Relaxed structures: P-3m1 La2O2S(0001) on C2/m AlNbO4(001)

6 cells of La2O2S(0001) on 4 of AlNbO4(001), with [11-20] along [130]; the film is strained by +4.8% and +2.2% in the plane and −2.9% along its normal. The learned potential PET-MAD placed the film on the substrate, for up to three pairs of terminations. DFT then relaxed up to 6 Å on each side of the interface, with the rest of the substrate held and the rest of the film rigid, and the same atoms of each slab alone.

The interface (24 Al, 36 La, 24 Nb, 132 O and 18 S atoms), relaxed in r2SCAN+rVV10:
234
Lattice="-5.6323 6.0536 0 -9.3872 -6.0536 0 0 0 50.4" pbc="T T F"
O -11.266 -4.011 6.638
O -7.511 -4.011 6.638
O -9.388 2.042 6.638
O -5.633 2.042 6.638
O -13.142 -1.78 6.771
O -9.387 -1.78 6.771
O -5.632 -1.78 6.771
O -7.51 4.274 6.771
O -11.264 -0.225 6.894
O -7.51 -0.225 6.894
O -3.755 -0.225 6.894
O -5.632 5.829 6.894
Al -11.264 -2.213 7.019
Al -7.509 -2.213 7.019
Al -3.754 -2.213 7.019
Al -5.632 3.841 7.019
Nb -13.143 0.303 7.285
Nb -9.388 0.303 7.285
Nb -5.633 0.303 7.285
Nb -1.878 0.303 7.285
O -11.266 -2.315 8.809
O -7.511 -2.315 8.809
O -3.756 -2.315 8.809
O -5.633 3.739 8.809
O -13.143 0.436 9.074
O -9.389 0.436 9.074
O -5.634 0.436 9.074
O -1.879 0.436 9.074
Nb -11.267 -2.171 10.591
Nb -7.513 -2.171 10.591
Nb -3.758 -2.171 10.591
Nb -5.635 3.883 10.591
O -13.144 -1.645 10.79
O -9.389 -1.645 10.79
O -5.634 -1.645 10.79
O -7.511 4.408 10.79
Al -13.142 0.291 10.925
Al -9.387 0.291 10.925
Al -5.632 0.291 10.925
Al -1.877 0.291 10.925
O -11.264 -0.053 11.148
O -7.509 -0.053 11.148
O -3.754 -0.053 11.148
O -5.632 6.001 11.148
O -11.266 -3.939 11.179
O -7.511 -3.939 11.179
O -9.388 2.115 11.179
O -5.633 2.115 11.179
O -11.265 -2.005 12.874
O -7.51 -2.005 12.874
O -3.755 -2.005 12.874
O -13.142 0.173 12.905
O -9.387 0.173 12.905
O -5.632 0.173 12.905
O -1.877 0.173 12.905
O -5.632 4.049 12.874
Al -11.265 -0.178 13.116
Al -7.51 -0.178 13.116
Al -3.755 -0.178 13.116
Al -5.632 5.876 13.116
O -9.387 -4.296 13.284
O -11.265 1.757 13.284
O -7.51 1.758 13.284
O -3.755 1.757 13.284
Nb -11.265 -3.77 13.49
Nb -7.51 -3.77 13.49
Nb -9.387 2.283 13.49
Nb -5.632 2.283 13.49
O -11.265 -0.332 14.942
O -7.51 -0.332 14.942
O -3.755 -0.332 14.942
O -5.632 5.721 14.942
O -11.265 -3.629 15.278
O -7.51 -3.629 15.278
O -9.387 2.424 15.278
O -5.632 2.424 15.278
Nb -11.265 -0.191 16.729
Nb -7.51 -0.191 16.729
Nb -3.755 -0.191 16.729
Nb -5.632 5.863 16.729
O -13.142 0.335 16.936
O -9.387 0.335 16.936
O -5.632 0.335 16.936
O -1.877 0.335 16.936
Al -11.265 -3.784 17.104
Al -7.51 -3.784 17.104
Al -9.387 2.27 17.104
Al -5.632 2.27 17.104
O -9.387 -4.134 17.314
O -11.265 -1.957 17.346
O -7.51 -1.957 17.346
O -3.755 -1.957 17.346
O -11.265 1.919 17.314
O -7.51 1.919 17.314
O -3.755 1.919 17.314
O -5.632 4.097 17.346
O -11.273 -3.908 19.046
O -11.269 -0.017 18.997
O -5.629 6.025 18.95
O -7.497 -3.913 19.067
O -7.51 -0.017 19.123
O -3.767 -0.013 19.149
O -9.388 2.146 19.121
O -5.633 2.155 19.104
Al -9.379 -4.252 19.21
Al -11.252 1.792 19.345
O -9.385 -2.333 19.388
Al -7.519 1.808 19.382
Al -3.748 1.806 19.406
O -7.537 3.751 19.405
O -3.775 3.753 19.441
O -5.633 -2.331 19.499
Nb -11.268 -1.804 19.523
Nb -5.661 4.264 19.559
Nb -7.513 -1.81 19.675
Nb -3.766 -1.787 19.761
O -9.382 -4.543 20.978
O -11.214 1.568 21.201
O -11.23 -1.637 21.294
O -7.439 1.842 21.257
O -3.603 1.865 21.286
O -5.828 4.55 21.326
O -7.577 -1.83 21.458
O -3.784 -1.681 21.547
Nb -9.218 -4.584 22.735
Al -10.831 -1.687 22.962
Nb -11.129 1.613 23.018
Al -6.017 4.411 23.049
Nb -7.42 1.795 23.09
Nb -3.553 1.903 23.127
O -7.428 -4.017 23.217
O -9.409 -2.65 23.269
Al -7.525 -1.955 23.301
O -10.283 -0.102 23.334
O -7.466 -0.019 23.313
O -5.689 -2.394 23.434
O -1.635 1.342 23.399
O -5.515 2.7 23.364
Al -3.956 -1.668 23.47
O -14.369 -0.268 23.452
O -4.255 0.198 23.48
O -9.299 2.285 23.467
O -7.661 4.144 23.599
O -12.29 -2.246 23.708
O -7.823 -1.811 25.105
O -11.54 0.998 25.136
O -7.28 1.694 25.281
O -3.42 1.961 25.322
O -4.186 -1.573 25.372
La -9.036 0.083 25.616
La -13.19 -0.832 25.685
O -6.079 5.638 25.787
La -5.116 0.678 25.894
La -10.66 -4.339 25.995
La -6.118 -2.968 26.083
La -7.671 3.935 26.13
S -10.844 -1.72 27.556
S -8.01 -4.707 27.774
S -5.412 3.198 27.847
S -6.794 -0.724 27.926
S -2.781 0.22 27.936
S -9.529 2.211 27.862
La -8.543 -2.43 29.703
La -4.473 -1.439 29.744
La -11.343 0.587 29.702
La -7.26 1.594 29.724
La -3.229 2.598 29.718
La -6.014 5.618 29.711
O -10.296 -4.122 30.326
O -6.228 -3.113 30.326
O -13.112 -1.095 30.326
O -9.044 -0.086 30.326
O -4.977 0.923 30.326
O -7.793 3.95 30.326
O -8.539 -2.448 32.064
O -4.471 -1.439 32.064
O -11.355 0.579 32.064
O -7.287 1.588 32.064
O -3.219 2.597 32.064
O -6.035 5.624 32.064
La -10.307 -4.127 32.672
La -6.24 -3.118 32.672
La -13.123 -1.1 32.672
La -9.056 -0.091 32.672
La -4.988 0.918 32.672
La -7.804 3.945 32.672
S -8.01 -4.797 34.559
S -10.826 -1.77 34.559
S -6.758 -0.762 34.559
S -2.69 0.247 34.559
S -9.574 2.265 34.559
S -5.506 3.274 34.559
La -8.529 -2.442 36.447
La -4.461 -1.433 36.447
La -11.345 0.584 36.447
La -7.277 1.593 36.447
La -3.209 2.602 36.447
La -6.025 5.629 36.447
O -10.296 -4.122 37.056
O -6.228 -3.113 37.056
O -13.112 -1.095 37.056
O -9.044 -0.086 37.056
O -4.977 0.923 37.056
O -7.793 3.95 37.056
O -8.539 -2.448 38.793
O -4.471 -1.439 38.793
O -11.355 0.579 38.793
O -7.287 1.588 38.793
O -3.219 2.597 38.793
O -6.035 5.624 38.793
La -10.301 -4.123 39.4
La -6.233 -3.114 39.4
La -13.117 -1.097 39.4
La -9.05 -0.088 39.4
La -4.982 0.921 39.4
La -7.798 3.948 39.4
S -8.002 -4.796 41.314
S -10.818 -1.769 41.314
S -6.75 -0.76 41.314
S -2.682 0.248 41.314
S -9.566 2.266 41.314
S -5.498 3.275 41.314
La -8.513 -2.442 43.23
La -4.445 -1.433 43.23
La -11.329 0.585 43.23
La -7.261 1.594 43.23
La -3.193 2.603 43.23
La -6.009 5.63 43.23
O -10.329 -4.135 43.756
O -6.261 -3.126 43.756
O -13.145 -1.108 43.756
O -9.077 -0.099 43.756
O -5.01 0.909 43.756
O -7.826 3.936 43.756

The strained slab of P-3m1 La2O2S(0001) alone (36 La, 36 O and 18 S atoms), relaxed in r2SCAN+rVV10:
90
Lattice="-5.6323 6.0536 0 -9.3872 -6.0536 0 0 0 32" pbc="T T F"
O -8.502 -2.399 6.85
O -4.447 -1.428 6.848
O -11.332 0.594 6.848
O -7.245 1.632 6.847
O -3.19 2.609 6.848
O -5.995 5.666 6.849
La -10.334 -4.138 7.37
La -6.247 -3.103 7.37
La -13.136 -1.081 7.369
La -9.077 -0.109 7.37
La -5 0.932 7.37
La -7.825 3.929 7.371
S -8.013 -4.786 9.266
S -10.829 -1.762 9.266
S -6.761 -0.751 9.266
S -2.693 0.254 9.266
S -9.577 2.273 9.266
S -5.509 3.284 9.266
La -8.533 -2.435 11.154
La -4.465 -1.427 11.154
La -11.349 0.591 11.154
La -7.281 1.6 11.154
La -3.214 2.61 11.154
La -6.03 5.637 11.153
O -10.297 -4.112 11.767
O -6.229 -3.103 11.767
O -13.113 -1.085 11.767
O -9.045 -0.077 11.767
O -4.978 0.932 11.767
O -7.794 3.959 11.767
O -8.539 -2.438 13.505
O -4.472 -1.429 13.505
O -11.356 0.588 13.505
O -7.288 1.597 13.505
O -3.22 2.606 13.505
O -6.036 5.633 13.505
La -10.308 -4.117 14.113
La -6.24 -3.108 14.113
La -13.124 -1.09 14.113
La -9.056 -0.081 14.113
La -4.989 0.927 14.113
La -7.805 3.954 14.113
S -8.01 -4.788 16
S -10.827 -1.761 16
S -6.759 -0.752 16
S -2.691 0.257 16
S -9.575 2.275 16
S -5.507 3.284 16
La -8.529 -2.433 17.889
La -4.462 -1.424 17.889
La -11.346 0.594 17.889
La -7.278 1.603 17.889
La -3.21 2.612 17.889
La -6.026 5.638 17.889
O -10.297 -4.112 18.497
O -6.229 -3.103 18.497
O -13.113 -1.085 18.497
O -9.045 -0.077 18.497
O -4.978 0.932 18.497
O -7.794 3.959 18.497
O -8.539 -2.438 20.235
O -4.472 -1.429 20.235
O -11.356 0.588 20.235
O -7.288 1.597 20.235
O -3.22 2.606 20.235
O -6.036 5.633 20.235
La -10.302 -4.114 20.841
La -6.234 -3.105 20.841
La -13.118 -1.087 20.841
La -9.05 -0.078 20.841
La -4.983 0.931 20.841
La -7.799 3.957 20.841
S -8.003 -4.787 22.756
S -10.819 -1.76 22.756
S -6.751 -0.751 22.756
S -2.683 0.258 22.756
S -9.567 2.276 22.756
S -5.499 3.285 22.756
La -8.513 -2.433 24.672
La -4.446 -1.424 24.672
La -11.33 0.594 24.672
La -7.262 1.603 24.672
La -3.194 2.612 24.672
La -6.01 5.639 24.672
O -10.33 -4.126 25.197
O -6.262 -3.117 25.197
O -13.146 -1.099 25.197
O -9.078 -0.09 25.197
O -5.01 0.919 25.197
O -7.826 3.946 25.197
